Relaxed crystal structures

RbKCrCl4 (P21), relaxed in r2SCAN+rVV10:
{"group": "P2_1", "cell": {"a": 4.269, "b": 12.039, "c": 7.696, "beta": 91.05}, "sites": [["Cr", "2a", 0.0003, 0, 0.7584], ["K", "2a", 0.4818, 0.3222, 0.835], ["Rb", "2a", 0.5181, 0.6762, 0.6627], ["Cl", "2a", 0.4115, 0.0533, 0.9611], ["Cl", "2a", 0.6274, 0.9414, 0.5372], ["Cl", "2a", 0.9849, 0.1836, 0.6466], ["Cl", "2a", 0.0143, 0.8187, 0.8787]]}

RbKCrBr4 (P21), relaxed in r2SCAN+rVV10:
{"group": "P2_1", "cell": {"a": 4.452, "b": 12.665, "c": 8.123, "beta": 91.1}, "sites": [["Cr", "2a", -0.0012, 0, 0.758], ["K", "2a", 0.4807, 0.3235, 0.8362], ["Rb", "2a", 0.5194, 0.6754, 0.6613], ["Br", "2a", 0.4191, 0.0543, 0.9634], ["Br", "2a", 0.6109, 0.941, 0.5371], ["Br", "2a", 0.984, 0.1858, 0.6452], ["Br", "2a", 0.0155, 0.8161, 0.8778]]}

KNaCrCl4 (P21), relaxed in r2SCAN+rVV10:
{"group": "P2_1", "cell": {"a": 4.018, "b": 11.698, "c": 7.259, "beta": 91.74}, "sites": [["Cr", "2a", 0.0008, 0, 0.7668], ["Na", "2a", 0.4817, 0.3217, 0.8407], ["K", "2a", 0.5168, 0.682, 0.6528], ["Cl", "2a", 0.4415, 0.0457, 0.9875], ["Cl", "2a", 0.5971, 0.9448, 0.5275], ["Cl", "2a", 0.9891, 0.1936, 0.6618], ["Cl", "2a", 0.0141, 0.8118, 0.8895]]}

CsCrBr3 (P21/c), relaxed in r2SCAN+rVV10:
{"group": "P2_1/c", "cell": {"a": 4.28, "b": 15.745, "c": 9.603, "beta": 93.99}, "sites": [["Cs", "4e", 0.7758, 0.1704, 0.5617], ["Cr", "4e", 0.2298, 0.0484, 0.1545], ["Br", "4e", 0.2646, 0.1938, 0.261], ["Br", "4e", 0.6925, -0.0029, 0.3137], ["Br", "4e", -0.1937, 0.0969, -0.0344]]}

K2CrCl4 (P21/c), relaxed in r2SCAN+U+rVV10:
{"group": "P2_1/c", "cell": {"a": 4.207, "b": 11.868, "c": 7.537, "beta": 91.3}, "sites": [["Cr", "2a", 0, 0, 0], ["K", "4e", 0.4814, 0.3217, 0.0876], ["Cl", "4e", 0.4088, 0.0553, 0.2161], ["Cl", "4e", -0.0148, 0.1863, -0.1177]]}

K2CrCl4 (P21/c), relaxed in r2SCAN+rVV10:
{"group": "P2_1/c", "cell": {"a": 8.269, "b": 7.168, "c": 6.944, "beta": 114.76}, "sites": [["Cr", "2a", 0, 0, 0], ["K", "4e", 0.7248, -0.0216, 0.3636], ["Cl", "4e", 0.3209, 0.0353, 0.1625], ["Cl", "4e", -0.026, 0.2379, 0.2272]]}
